Relaxed surfaces of Ta13S15Zn14 (P-4m2)

Miller indices refer to the conventional cell with roughly a = 3.6 Å, c = 60.7 Å. A slab's termination, or an adsorbate's site, needn't be the most stable one. Unless it was free, the lattice is the bulk crystal's, which may come from another functional.

A (001) slab (30 S, 26 Ta and 28 Zn atoms), relaxed in r2SCAN with the first 72 atoms held:
84
Lattice="5.0461 0 0 0 5.0461 0 0 0 75.8932" pbc="T T F"
S 2.523 0 11.838
S 0 2.523 11.838
Zn 1.262 1.262 13.283
Zn 3.785 3.785 13.283
S 0 0 14.728
S 2.523 2.523 14.728
Zn 3.785 1.262 16.173
Zn 1.262 3.785 16.173
S 2.523 0 17.618
S 0 2.523 17.618
Zn 1.262 1.262 19.063
Zn 3.785 3.785 19.063
S 0 0 20.508
S 2.523 2.523 20.508
Zn 3.785 1.262 21.953
Zn 1.262 3.785 21.953
S 2.523 0 23.398
S 0 2.523 23.398
Zn 1.262 1.262 24.843
Zn 3.785 3.785 24.843
S 0 0 26.288
S 2.523 2.523 26.288
Zn 3.785 1.262 27.733
Zn 1.262 3.785 27.733
S 2.523 0 29.178
S 0 2.523 29.178
Zn 1.262 1.262 30.623
Zn 3.785 3.785 30.623
S 0 0 32.068
S 2.523 2.523 32.068
Zn 3.785 1.262 33.513
Zn 1.262 3.785 33.513
S 2.523 0 34.959
S 0 2.523 34.959
Zn 1.262 1.262 36.404
Zn 3.785 3.785 36.404
S 0 0 37.849
S 2.523 2.523 37.849
Zn 3.785 1.262 39.294
Zn 1.262 3.785 39.294
S 2.523 0 40.739
S 0 2.523 40.739
Zn 1.262 1.262 42.183
Zn 3.785 3.785 42.183
S 0 0 43.643
S 2.523 2.523 43.643
Zn 3.785 1.262 45.127
Zn 1.262 3.785 45.127
S 2.523 0 46.734
S 0 2.523 46.734
Ta 0 0 47.796
Ta 2.523 2.523 47.796
Ta 2.523 0 49.309
Ta 0 2.523 49.309
Ta 0 0 50.783
Ta 2.523 2.523 50.783
Ta 2.523 0 52.307
Ta 0 2.523 52.307
Ta 0 0 53.791
Ta 2.523 2.523 53.791
Ta 2.523 0 55.288
Ta 0 2.523 55.288
Ta 0 0 56.785
Ta 2.523 2.523 56.785
Ta 2.523 0 58.282
Ta 0 2.523 58.282
Ta 0 0 59.779
Ta 2.523 2.523 59.779
Ta 2.523 0 61.263
Ta 0 2.523 61.263
Ta 0 0 62.787
Ta 2.523 2.523 62.787
Zn 3.785 3.785 8.567
S 0.203 0.203 8.896
S 2.32 2.32 8.896
Zn 3.785 1.262 10.382
Zn 1.262 3.785 10.382
Ta 2.523 0 64.267
Ta 0 2.523 64.267
Ta 0.002 0.002 65.895
Ta 2.521 2.521 65.895
S 5.042 2.527 66.828
S 2.527 5.042 66.828
Zn 1.262 1.262 69.837

A (001) slab (15 S, 13 Ta and 14 Zn atoms), relaxed in r2SCAN with the first 35 atoms held:
42
Lattice="3.5681 0 0 0 3.5681 0 0 0 74.2862" pbc="T T F"
Ta 1.784 1.784 13.024
Ta 0 0 14.507
Ta 1.784 1.784 16.004
Ta 0 0 17.501
Ta 1.784 1.784 18.998
Ta 0 0 20.495
Ta 1.784 1.784 21.979
Ta 0 0 23.504
Ta 1.784 1.784 24.977
Ta 0 0 26.49
S 1.784 1.784 27.553
Zn 0 1.784 29.16
S 0 0 30.643
Zn 1.784 0 32.103
S 1.784 1.784 33.547
Zn 0 1.784 34.993
S 0 0 36.438
Zn 1.784 0 37.883
S 1.784 1.784 39.328
Zn 0 1.784 40.773
S 0 0 42.218
Zn 1.784 0 43.663
S 1.784 1.784 45.108
Zn 0 1.784 46.553
S 0 0 47.998
Zn 1.784 0 49.443
S 1.784 1.784 50.888
Zn 0 1.784 52.333
S 0 0 53.778
Zn 1.784 0 55.223
S 1.784 1.784 56.668
Zn 0 1.784 58.113
S 0 0 59.558
Zn 1.784 0 61.003
S 1.784 1.784 62.448
S 1.784 1.784 7.449
Ta 0 0 8.392
Ta 1.784 1.784 10.014
Ta 0 0 11.495
Zn 0 1.784 63.903
S 0 0 65.36
Zn 1.784 0 66.876
